Relaxed crystal structures

Mg2TaO4 (I41/amd), relaxed in r2SCAN:
{"group": "I4_1/amd", "origin": 2, "cell": {"a": 6.323, "c": 7.634}, "sites": [["Mg", "8c", 0, 0, 0], ["Ta", "4b", 0, 0.25, 0.375], ["O", "16h", 0, 0.0304, 0.7304]]}

Mg2TaO4 (Imm2), relaxed in r2SCAN:
{"group": "Imm2", "cell": {"a": 6.218, "b": 5.882, "c": 8.639}, "sites": [["Ta", "4d", 0, 0.229, 0], ["Mg", "2a", 0, 0, 0.3791], ["Mg", "2b", 0, 0.5, 0.6328], ["Mg", "4c", 0.2543, 0, 0.7451], ["O", "4d", 0, 0.2573, 0.2277], ["O", "4d", 0, 0.2333, 0.7709], ["O", "4c", 0.2574, 0, 0.9883], ["O", "4c", 0.2313, 0.5, 0.0063]]}

Mg2TaO4 (C2221), relaxed in r2SCAN:
{"group": "C222_1", "cell": {"a": 8.543, "b": 8.631, "c": 8.576}, "sites": [["Ta", "8c", 0.3884, 0.874, 0.639], ["Mg", "8c", 0.1318, 0.1201, 0.6179], ["Mg", "4a", 0.228, 0, 0], ["Mg", "4b", 0, 0.2415, 0.25], ["O", "8c", 0.3548, 0.386, 0.8764], ["O", "8c", 0.3907, 0.3522, 0.3695], ["O", "8c", 0.3634, 0.8646, 0.8772], ["O", "8c", 0.3812, 0.8927, 0.3858]]}

Mg2HfO4 (P4122), no spin, relaxed in r2SCAN:
{"group": "P4_122", "cell": {"a": 6.15, "c": 8.646}, "sites": [["Mg", "4a", 0, 0.2308, 0], ["Mg", "4c", 0.2523, 0.2523, 0.375], ["Hf", "4b", 0.5, 0.2284, 0], ["O", "8d", 0.0118, 0.2524, 0.7582], ["O", "8d", 0.2539, 0.478, 0.9905]]}

Mg2HfO4 (Imma), no spin, relaxed in r2SCAN:
{"group": "Imma", "cell": {"a": 6.042, "b": 6.267, "c": 8.654}, "sites": [["Mg", "4c", 0.25, 0.25, 0.25], ["Mg", "4e", 0, 0.25, 0.6348], ["Hf", "4a", 0, 0, 0], ["O", "8h", 0, 0.0176, 0.2375], ["O", "8i", 0.2312, 0.25, 0.0035]]}

Mg2TaO4 (Immm), relaxed in r2SCAN:
{"group": "Immm", "cell": {"a": 6.179, "b": 8.577, "c": 6.012}, "sites": [["Ta", "4i", 0, 0, 0.2238], ["Mg", "8n", 0.2529, 0.2601, 0], ["O", "8l", 0, 0.2313, 0.2454], ["O", "4e", 0.2525, 0, 0], ["O", "4f", 0.7147, 0.5, 0]]}

Mg2TaO4 (P3m1), relaxed in r2SCAN:
{"group": "P3m1", "cell": {"a": 5.997, "c": 15.308}, "sites": [["Ta", "3d", 0.5189, 0.4811, 0.5], ["Ta", "1a", 0, 0, -0.003], ["Ta", "1c", "2/3", "1/3", 0.3193], ["Ta", "1b", "1/3", "2/3", 0.6755], ["Mg", "3d", 0.8364, 0.1636, 0.1565], ["Mg", "3d", 0.1648, 0.8352, 0.8384], ["Mg", "1a", 0, 0, 0.3521], ["Mg", "1a", 0, 0, 0.6389], ["Mg", "1c", "2/3", "1/3", 0.7221], ["Mg", "1c", "2/3", "1/3", 0.9702], ["Mg", "1b", "1/3", "2/3", 0.0264], ["Mg", "1b", "1/3", "2/3", 0.2954], ["O", "1a", 0, 0, 0.2291], ["O", "1a", 0, 0, 0.7636], ["O", "1c", "2/3", "1/3", 0.5958], ["O", "1c", "2/3", "1/3", 0.0986], ["O", "1b", "1/3", "2/3", 0.8989], ["O", "1b", "1/3", "2/3", 0.428], ["O", "3d", 0.1535, 0.8465, 0.0753], ["O", "3d", 0.8265, 0.1735, 0.4106], ["O", "3d", 0.484, 0.516, 0.744], ["O", "3d", 0.8457, 0.1543, 0.9189], ["O", "3d", 0.5124, 0.4876, 0.2547], ["O", "3d", 0.1799, 0.8201, 0.581]]}

Mg2TaO4 (P1), relaxed in r2SCAN:
{"group": "P1", "cell": {"a": 10.406, "b": 6.133, "c": 8.545, "alpha": 90.94, "beta": 66.5, "gamma": 73.42}, "sites": [["Ta", "1a", 0, 0.02, 0.02], ["Ta", "1a", 0.8451, 0.3134, 0.3152], ["Ta", "1a", 0.1498, 0.1532, 0.1616], ["Ta", "1a", 0.8295, 0.8477, 0.8367], ["Ta", "1a", 0.6627, 0.1659, 0.6745], ["Ta", "1a", 0.3351, 0.3352, 0.3361], ["Mg", "1a", 0.0006, 0.5169, -0.0042], ["Mg", "1a", 0.6618, 0.6643, 0.6632], ["Mg", "1a", 0.4887, -0.0032, 0.0061], ["Mg", "1a", 0.1727, 0.6773, 0.6721], ["Mg", "1a", 0.4965, 0.5195, 0.5046], ["Mg", "1a", 0.3283, 0.8364, 0.3427], ["Mg", "1a", 0.0027, 0.7226, 0.3911], ["Mg", "1a", 0.0009, 0.2594, 0.6315], ["Mg", "1a", 0.656, 0.4443, 0.0432], ["Mg", "1a", 0.3363, 0.0787, 0.6975], ["Mg", "1a", 0.6621, 0.9074, 0.3004], ["Mg", "1a", 0.3262, 0.5857, 0.9636], ["O", "1a", -0.0024, 0.4836, 0.2469], ["O", "1a", 0.1567, 0.1888, 0.919], ["O", "1a", 0.8359, 0.3437, 0.0813], ["O", "1a", -0.0053, -0.0192, 0.2734], ["O", "1a", 0.3336, 0.8174, 0.5745], ["O", "1a", 0.4809, 0.4976, 0.2615], ["O", "1a", 0.183, 0.641, 0.4214], ["O", "1a", 0.3343, 0.344, 0.5651], ["O", "1a", 0.6589, 0.1674, 0.9172], ["O", "1a", 0.8199, 0.8325, 0.6005], ["O", "1a", 0.5167, 1.0041, 0.7471], ["O", "1a", 0.669, 0.7049, 0.9078], ["O", "1a", -0.0121, 0.5434, 0.761], ["O", "1a", 0.8367, 0.8411, 0.072], ["O", "1a", 0.1469, 0.6921, 0.9223], ["O", "1a", -0.0118, 0.9961, 0.7624], ["O", "1a", 0.6691, 0.1786, 0.4313], ["O", "1a", 0.5143, 0.4802, 0.7423], ["O", "1a", 0.8206, 0.3228, 0.5825], ["O", "1a", 0.6743, 0.634, 0.4184], ["O", "1a", 0.3234, 0.8576, 0.0961], ["O", "1a", 0.1739, 0.1752, 0.4029], ["O", "1a", 0.4811, 0.021, 0.2536], ["O", "1a", 0.3247, 0.3178, 0.1012]]}

Mg2TaO4 (P1), no spin, relaxed in r2SCAN:
{"group": "P1", "cell": {"a": 10.377, "b": 6.154, "c": 8.542, "alpha": 91.75, "beta": 66.5, "gamma": 73.87}, "sites": [["Ta", "1a", 0, 0.02, 0.02], ["Ta", "1a", 0.8562, 0.3135, 0.3134], ["Ta", "1a", 0.1484, 0.161, 0.1688], ["Ta", "1a", 0.8402, 0.8483, 0.8505], ["Ta", "1a", 0.6601, 0.1806, 0.671], ["Ta", "1a", 0.3397, 0.3389, 0.3362], ["Mg", "1a", 0.0076, 0.5134, 0.0005], ["Mg", "1a", 0.6694, 0.6729, 0.6673], ["Mg", "1a", 0.4918, -0.0052, 0.0066], ["Mg", "1a", 0.1809, 0.6827, 0.6711], ["Mg", "1a", 0.5018, 0.5292, 0.5012], ["Mg", "1a", 0.332, 0.8398, 0.3409], ["Mg", "1a", 0.0023, 0.7341, 0.3985], ["Mg", "1a", 0.0039, 0.2593, 0.6315], ["Mg", "1a", 0.6627, 0.4461, 0.0402], ["Mg", "1a", 0.3378, 0.0872, 0.7001], ["Mg", "1a", 0.6603, 0.904, 0.3093], ["Mg", "1a", 0.323, 0.5916, 0.9735], ["O", "1a", 0.0015, 0.4956, 0.2469], ["O", "1a", 0.1608, 0.1885, 0.9241], ["O", "1a", 0.8397, 0.3465, 0.083], ["O", "1a", 0.0045, -0.0301, 0.2628], ["O", "1a", 0.3407, 0.824, 0.5721], ["O", "1a", 0.4877, 0.4991, 0.2607], ["O", "1a", 0.1866, 0.6427, 0.4237], ["O", "1a", 0.3405, 0.3507, 0.5663], ["O", "1a", 0.6758, 0.1601, 0.9036], ["O", "1a", 0.8191, 0.859, 0.6158], ["O", "1a", 0.5183, 1.0122, 0.7502], ["O", "1a", 0.6742, 0.7086, 0.9095], ["O", "1a", -0.0105, 0.5488, 0.7625], ["O", "1a", 0.8354, 0.8356, 0.0834], ["O", "1a", 0.1508, 0.6908, 0.9203], ["O", "1a", 0.0006, 0.993, 0.7547], ["O", "1a", 0.6724, 0.1752, 0.4372], ["O", "1a", 0.517, 0.4835, 0.7503], ["O", "1a", 0.8229, 0.3292, 0.586], ["O", "1a", 0.6774, 0.6391, 0.4279], ["O", "1a", 0.3271, 0.8584, 0.0997], ["O", "1a", 0.1782, 0.1795, 0.4051], ["O", "1a", 0.4859, 0.0254, 0.2539], ["O", "1a", 0.3307, 0.3196, 0.1035]]}

Mg2TaO4 (Pnnm), relaxed in r2SCAN:
{"group": "Pnnm", "cell": {"a": 5.189, "b": 9.893, "c": 5.898}, "sites": [["Ta", "4e", 0, 0, 0.2268], ["Mg", "4g", 0.0266, 0.2976, 0], ["Mg", "4g", 0.5298, 0.224, 0], ["O", "4g", 0.2386, 0.098, 0], ["O", "4g", 0.7141, 0.4145, 0], ["O", "8h", 0.2904, 0.3295, 0.2535]]}

Ca2TaO4 (Pnnm), no spin, relaxed in r2SCAN:
{"group": "Pnnm", "cell": {"a": 5.779, "b": 9.729, "c": 6.295}, "sites": [["Ta", "4e", 0, 0, 0.2245], ["Ca", "4g", 0.0737, 0.3318, 0], ["Ca", "4g", 0.5751, 0.1883, 0], ["O", "4g", 0.2551, 0.0511, 0], ["O", "4g", 0.7221, 0.4537, 0], ["O", "8h", 0.3754, 0.3113, 0.2559]]}

Mg2TaO4 (P1), relaxed in r2SCAN:
{"group": "P1", "cell": {"a": 8.624, "b": 10.452, "c": 8.548, "alpha": 67.39, "beta": 90.67, "gamma": 65.14}, "sites": [["Ta", "1a", 0.005, 0.01, 0.015], ["Ta", "1a", 0.8952, 0.2293, 0.1254], ["Ta", "1a", 0.2246, 0.0109, 0.2354], ["Ta", "1a", 0.3722, 0.2679, 0.6297], ["Ta", "1a", 0.2607, 0.4919, 0.7449], ["Ta", "1a", 0.753, 0.5046, 0.243], ["Ta", "1a", 0.4984, 0.0039, 0.4965], ["Ta", "1a", 0.1253, 0.7642, 0.8781], ["Mg", "1a", 0.1267, 0.2566, 0.8704], ["Mg", "1a", 0.6237, 0.7516, 0.374], ["Mg", "1a", -0.009, 0.5134, 0.4928], ["Mg", "1a", 0.8727, 0.7581, 0.1351], ["Mg", "1a", 0.7485, 0.0059, 0.7556], ["Mg", "1a", 0.6286, 0.2521, 0.3706], ["Mg", "1a", 0.5078, 0.4948, -0.0003], ["Mg", "1a", 0.3754, 0.7522, 0.6217], ["Mg", "1a", 0.1901, 0.3866, 0.1814], ["Mg", "1a", 0.9272, 0.8584, 0.4578], ["Mg", "1a", 0.6862, 0.3818, 0.6781], ["Mg", "1a", 0.445, 0.8757, 0.9315], ["Mg", "1a", 0.8193, 0.6283, 0.8137], ["Mg", "1a", 0.0623, 0.1356, 0.5629], ["Mg", "1a", 0.3236, 0.6335, 0.3102], ["Mg", "1a", 0.5812, 0.1166, 0.0771], ["O", "1a", 0.1254, 0.2527, 0.1156], ["O", "1a", 0.2472, 0.0116, -0.0051], ["O", "1a", 0.8889, 0.2536, 0.873], ["O", "1a", 0.9906, 0.987, 0.271], ["O", "1a", 0.8587, 0.7415, 0.374], ["O", "1a", 0.9795, 0.5079, 0.2494], ["O", "1a", 0.6398, 0.7338, 0.1335], ["O", "1a", 0.7529, 0.5055, 0.4755], ["O", "1a", 0.6085, 0.2492, 0.6185], ["O", "1a", 0.7219, 0.0095, 0.5092], ["O", "1a", 0.3858, 0.2434, 0.3883], ["O", "1a", 0.4997, 0.0159, 0.7317], ["O", "1a", 0.3616, 0.7468, 0.8698], ["O", "1a", 0.4804, 0.5093, 0.7488], ["O", "1a", 0.1377, 0.7402, 0.6502], ["O", "1a", 0.254, 0.5199, 0.9812], ["O", "1a", 0.8973, 0.7603, 0.8773], ["O", "1a", 0.7734, 0.9934, 0.9962], ["O", "1a", 0.1222, 0.7535, 0.1155], ["O", "1a", 0.9971, 0.9959, 0.7541], ["O", "1a", 0.144, 0.266, 0.6249], ["O", "1a", 0.0282, 0.498, 0.7452], ["O", "1a", 0.3754, 0.2506, 0.8799], ["O", "1a", 0.242, 0.5086, 0.4939], ["O", "1a", 0.3772, 0.7699, 0.3778], ["O", "1a", 0.264, 1.0019, 0.4968], ["O", "1a", 0.6075, 0.7742, 0.6166], ["O", "1a", 0.4936, 0.9984, 0.2696], ["O", "1a", 0.6406, 0.2576, 0.1312], ["O", "1a", 0.5259, 0.4961, 0.243], ["O", "1a", 0.8662, 0.2649, 0.3598], ["O", "1a", 0.7512, 0.4939, 0.0124]]}

Mg2TaO4 (Pmma), relaxed in r2SCAN:
{"group": "Pmma", "cell": {"a": 6.228, "b": 5.857, "c": 8.662}, "sites": [["Ta", "4k", 0.25, 0.2316, 0.2512], ["Mg", "2a", 0, 0, 0], ["Mg", "2d", 0, 0.5, 0.5], ["Mg", "2e", 0.25, 0, 0.6214], ["Mg", "2f", 0.25, 0.5, 0.8745], ["O", "4k", 0.25, 0.2608, 0.4789], ["O", "4k", 0.25, 0.2377, 0.0235], ["O", "4i", 0.5064, 0, 0.2388], ["O", "4j", 0.4839, 0.5, 0.2585]]}

MgTaO3 (P-1), no spin, relaxed in r2SCAN:
{"group": "P-1", "cell": {"a": 5.57, "b": 5.61, "c": 5.895, "alpha": 53.79, "beta": 53.13, "gamma": 53.86}, "sites": [["Ta", "2i", 0.1891, 0.1327, 0.1394], ["Mg", "2i", 0.358, 0.3525, 0.3515], ["O", "2i", 0.5708, 0.9432, 0.2557], ["O", "2i", 0.2294, 0.548, 0.9674], ["O", "2i", 0.9362, 0.2345, 0.5627]]}

Mg2TaO4 (Cm), relaxed in r2SCAN:
{"group": "Cm", "cell": {"a": 10.45, "b": 18.245, "c": 6.057, "beta": 124.8}, "sites": [["Mg", "2a", 0, 0, 0], ["Mg", "2a", 0.2337, 0, 0.7225], ["Mg", "4b", 0.0092, 0.3334, 0.0127], ["Mg", "4b", 0.1237, 0.1667, 0.8791], ["Mg", "4b", 0.2708, 0.3259, 0.7697], ["Mg", "4b", 0.3737, 0.4161, 0.4045], ["Mg", "4b", 0.379, 0.252, 0.3924], ["Ta", "2a", 0.6135, 0, 0.4038], ["Ta", "2a", 0.6407, 0, 0.8848], ["Ta", "4b", 0.1252, 0.167, 0.3836], ["Ta", "4b", 0.3946, 0.082, 0.3776], ["O", "2a", 0.3522, 0, 0.1111], ["O", "2a", 0.3814, 0, 0.6212], ["O", "2a", 0.8612, 0, 0.6106], ["O", "2a", 0.8636, 0, 0.1343], ["O", "4b", 0.1191, 0.0913, 0.6091], ["O", "4b", 0.1285, 0.4092, 0.6689], ["O", "4b", 0.1296, 0.4258, 0.1348], ["O", "4b", 0.131, 0.2401, 0.6231], ["O", "4b", 0.1375, 0.241, 0.1537], ["O", "4b", 0.1436, 0.0882, 0.1589], ["O", "4b", 0.3678, 0.1631, 0.6066], ["O", "4b", 0.3755, 0.1636, 0.1531], ["O", "4b", 0.3921, 0.3314, 0.6275], ["O", "4b", 0.3999, 0.3318, 0.1662]]}

Mg2TaO4 (P2), no spin, relaxed in r2SCAN:
{"group": "P2", "cell": {"a": 6.086, "b": 6.099, "c": 8.5, "beta": 92.55}, "sites": [["Ta", "1a", 0, 0.025, 0], ["Ta", "1d", 0.5, 0.4929, 0.5], ["Ta", "2e", 0.2265, 0.2377, 0.2332], ["Mg", "2e", 0.241, 0.7486, 0.2453], ["Mg", "1c", 0.5, -0.0032, 0], ["Mg", "1b", 0, 0.5006, 0.5], ["Mg", "2e", 0.7382, -0.0069, 0.379], ["Mg", "2e", 0.2544, 0.5261, 0.8702], ["O", "2e", 0.4633, 0.0159, 0.2471], ["O", "2e", 0.2434, 0.7848, 0.0057], ["O", "2e", 0.2555, 0.2558, 0.9936], ["O", "2e", 0.0018, 0.9892, 0.2571], ["O", "2e", 0.9767, 0.4883, 0.7415], ["O", "2e", 0.7426, 0.2649, 0.5071], ["O", "2e", 0.7343, 0.7153, 0.5035], ["O", "2e", 0.519, 0.5007, 0.7377]]}

Mg2TaO4 (P1), no spin, relaxed in r2SCAN:
{"group": "P1", "cell": {"a": 6.022, "b": 6.119, "c": 8.574, "alpha": 91.23, "beta": 90.45, "gamma": 90.61}, "sites": [["Ta", "1a", 0.033, 0.012, 0.012], ["Ta", "1a", 0.4897, 1.0032, 0.9976], ["Ta", "1a", 0.2362, 0.2413, 0.233], ["Ta", "1a", 0.5122, 0.4974, 0.5059], ["Mg", "1a", 0.7726, 0.2519, 0.7541], ["Mg", "1a", 0.253, 0.7395, 0.2573], ["Mg", "1a", 0.7759, 0.7499, 0.758], ["Mg", "1a", 0.0071, 0.4971, 0.508], ["Mg", "1a", 0.7482, -0.0059, 0.3835], ["Mg", "1a", 0.2556, -0.0018, 0.6271], ["Mg", "1a", 0.2518, 0.5156, 0.8565], ["Mg", "1a", 0.755, 0.5044, 0.1242], ["O", "1a", 0.4892, 0.0107, 0.2415], ["O", "1a", 0.2546, 0.7552, 0.0101], ["O", "1a", 0.3067, 0.2811, 0.9995], ["O", "1a", 0.0156, 0.9837, 0.2546], ["O", "1a", 0.5198, -0.0066, 0.7701], ["O", "1a", 0.7605, 0.224, 1.0017], ["O", "1a", 0.7525, 0.7802, 1.0052], ["O", "1a", 1.0017, 0.0057, 0.7708], ["O", "1a", 0.9843, 0.502, 0.7397], ["O", "1a", 0.7404, 0.2685, 0.5065], ["O", "1a", 0.7444, 0.7226, 0.5044], ["O", "1a", 0.5212, 0.4987, 0.7305], ["O", "1a", 0.0255, 0.4838, 0.2595], ["O", "1a", 0.2716, 0.7206, 0.496], ["O", "1a", 0.2635, 0.2618, 0.4872], ["O", "1a", 0.4896, 0.4932, 0.2652]]}

Mg2TaO4 (Cm), no spin, relaxed in r2SCAN:
{"group": "Cm", "cell": {"a": 12.088, "b": 12.085, "c": 8.634, "beta": 90.31}, "sites": [["Ta", "2a", 0.018, 0, 0.02], ["Ta", "2a", 0.2539, 0, -0.0011], ["Ta", "4b", 0.1183, 0.111, 0.2473], ["Ta", "2a", 0.4832, 0, 0.0058], ["Ta", "2a", 0.7504, 0, 0.0056], ["Ta", "4b", 0.2493, 0.2517, 0.5082], ["Mg", "4b", -0.0015, 0.2484, 0.5075], ["Mg", "4b", 0.6177, 0.1285, 0.256], ["Mg", "4b", 0.3855, 0.3748, 0.7562], ["Mg", "4b", 0.8784, 0.3697, 0.7502], ["Mg", "2a", 0.3817, 0, 0.3873], ["Mg", "2a", 0.8552, 0, 0.3897], ["Mg", "4b", 0.1201, 0.2576, 0.8646], ["Mg", "2a", 0.1245, 0, 0.6376], ["Mg", "2a", 0.6244, 0, 0.6349], ["Mg", "4b", 0.375, 0.2565, 0.1427], ["O", "2a", 0.2584, 0, 0.2392], ["O", "2a", 0.7351, 0, 0.234], ["O", "4b", 0.4899, 0.2495, 0.7398], ["O", "2a", 0.9865, 0, 0.2681], ["O", "2a", 0.5038, 0, 0.2341], ["O", "4b", 0.2538, 0.2507, 0.7338], ["O", "2a", 0.2615, 0, 0.7716], ["O", "2a", 0.7555, 0, 0.778], ["O", "4b", 0.0091, 0.2429, 0.2672], ["O", "2a", 0.4934, 0, 0.7782], ["O", "2a", 0.9964, 0, 0.7747], ["O", "4b", 0.24, 0.2481, 0.2727], ["O", "4b", 0.1343, 0.131, 1.007], ["O", "4b", 0.6241, 0.1117, 0.0088], ["O", "4b", 0.3646, 0.3648, 0.5127], ["O", "4b", 0.8676, 0.3634, 0.5091], ["O", "4b", 0.3754, 0.1282, 1.0012], ["O", "4b", 0.8716, 0.1109, 1.005], ["O", "4b", 0.1292, 0.3656, 0.4975], ["O", "4b", 0.63, 0.3685, 0.4945]]}

Mg2TaO4 (Cm), relaxed in r2SCAN:
{"group": "Cm", "cell": {"a": 12.031, "b": 12.228, "c": 8.584, "beta": 90.34}, "sites": [["Ta", "2a", 0.02, 0, 0.025], ["Ta", "2a", 0.2465, 0, 0.9973], ["Ta", "4b", 0.1175, 0.1222, 0.2445], ["Ta", "2a", 0.5174, 0, 0.0054], ["Ta", "2a", 0.7458, 0, 0.006], ["Ta", "4b", 0.2573, 0.2497, 0.5118], ["Mg", "4b", 0.0046, 0.2502, 0.5147], ["Mg", "4b", 0.6269, 0.1265, 0.2617], ["Mg", "4b", 0.3898, 0.3754, 0.7653], ["Mg", "4b", 0.8855, 0.3723, 0.7591], ["Mg", "2a", 0.3845, 0, 0.3836], ["Mg", "2a", 0.8631, 0, 0.3924], ["Mg", "4b", 0.1257, 0.2551, 0.8655], ["Mg", "2a", 0.1261, 0, 0.6351], ["Mg", "2a", 0.6309, 0, 0.6314], ["Mg", "4b", 0.3774, 0.2505, 0.1278], ["O", "2a", 0.2483, 0, 0.2535], ["O", "2a", 0.7415, 0, 0.2398], ["O", "4b", 0.4934, 0.2493, 0.7448], ["O", "2a", 0.0049, 0, 0.2868], ["O", "2a", 0.5123, 0, 0.2386], ["O", "4b", 0.2597, 0.2476, 0.7361], ["O", "2a", 0.2621, 0, 0.773], ["O", "2a", 0.7595, 0, 0.777], ["O", "4b", 0.0133, 0.2434, 0.2654], ["O", "2a", 0.5012, 0, 0.7758], ["O", "2a", 1.0007, 0, 0.7765], ["O", "4b", 0.2452, 0.244, 0.2716], ["O", "4b", 0.1454, 0.1342, 0.0104], ["O", "4b", 0.63, 0.1285, 0.0201], ["O", "4b", 0.3705, 0.3627, 0.5119], ["O", "4b", 0.8738, 0.3644, 0.5104], ["O", "4b", 0.3793, 0.1125, 1.0035], ["O", "4b", 0.8786, 0.1125, 0.0071], ["O", "4b", 0.1356, 0.3627, 0.4997], ["O", "4b", 0.6335, 0.367, 0.4944]]}

Mg2TaO4 (Cc), relaxed in r2SCAN:
{"group": "Cc", "cell": {"a": 10.297, "b": 6.084, "c": 10.648, "beta": 108.99}, "sites": [["Mg", "4a", 0, 0.0065, 0], ["Mg", "4a", 0.0009, 0.2526, 0.2475], ["Mg", "4a", 0.1951, 0.2265, 0.819], ["Mg", "4a", 0.3191, 0.2502, 0.1924], ["Ta", "4a", 0.0156, 0.4905, 0.5039], ["Ta", "4a", 0.2424, 0.2641, 0.5028], ["O", "4a", 0.1145, 0.2649, 0.1162], ["O", "4a", 0.1206, 0.23, 0.6247], ["O", "4a", 0.126, 0.5003, 0.87], ["O", "4a", 0.1273, 0.0368, 0.3854], ["O", "4a", 0.3735, 0.4739, 0.6191], ["O", "4a", 0.3783, 0.0168, 0.6177], ["O", "4a", 0.3823, 0.2463, 0.3908], ["O", "4a", 0.397, 0.2344, 0.8875]]}
